Relaxed crystal structures

Ca3Pd2 (R-3), relaxed in r2SCAN+rVV10:
{"group": "R-3", "cell": {"a": 8.871, "c": 16.795}, "sites": [["Ca", "3a", 0, 0, 0], ["Ca", "6c", 0, 0, 0.2039], ["Ca", "18f", 0.011, 0.2604, 0.5933], ["Pd", "18f", 0.0214, 0.6097, 0.5659]]}

La3Pd4 (R-3), relaxed in PBEsol:
{"group": "R-3", "cell": {"a": 13.772, "c": 5.755}, "sites": [["La", "18f", 0.0433, 0.2097, 0.2397], ["Pd", "3a", 0, 0, 0], ["Pd", "3b", 0, 0, 0.5], ["Pd", "18f", 0.0537, 0.4449, 0.3887]]}

CaY2Pd2 (R-3), no spin, relaxed in r2SCAN+rVV10:
{"group": "R-3", "cell": {"a": 8.812, "c": 16.259}, "sites": [["Ca", "3a", 0, 0, 0], ["Ca", "6c", 0, 0, 0.2059], ["Y", "18f", 0.0115, 0.2515, 0.5924], ["Pd", "18f", 0.0152, 0.6159, 0.5676]]}

Zr3Pd4 (R-3), relaxed in r2SCAN+rVV10:
{"group": "R-3", "cell": {"a": 12.512, "c": 5.533}, "sites": [["Zr", "18f", 0.0427, 0.2164, 0.2237], ["Pd", "3a", 0, 0, 0], ["Pd", "3b", 0, 0, 0.5], ["Pd", "18f", 0.0539, 0.2691, 0.7079]]}

PdAl (R-3), relaxed in r2SCAN+rVV10:
{"group": "R-3", "cell": {"a": 15.597, "c": 5.262}, "sites": [["Pd", "3a", 0, 0, 0], ["Pd", "18f", 0.0134, 0.43, 0.331], ["Pd", "18f", 0.0678, 0.8895, 0.335], ["Al", "3b", 0, 0, 0.5], ["Al", "18f", 0.0141, 0.4296, 0.8314], ["Al", "18f", 0.0687, 0.8888, 0.8335]]}

Pd15P2 (R-3), relaxed in r2SCAN+rVV10:
{"group": "R-3", "cell": {"a": 7.128, "c": 17.078}, "sites": [["Pd", "3a", 0, 0, 0], ["Pd", "6c", 0, 0, 0.4206], ["Pd", "18f", 0.0212, 0.259, 0.7043], ["Pd", "18f", 0.0512, 0.7861, 0.1305], ["P", "6c", 0, 0, 0.2152]]}

Ca3Pd2 (R-3), relaxed in PBEsol:
{"group": "R-3", "cell": {"a": 8.821, "c": 16.694}, "sites": [["Ca", "3a", 0, 0, 0], ["Ca", "6c", 0, 0, 0.2036], ["Ca", "18f", 0.0106, 0.2604, 0.5933], ["Pd", "18f", 0.0217, 0.6099, 0.5659]]}
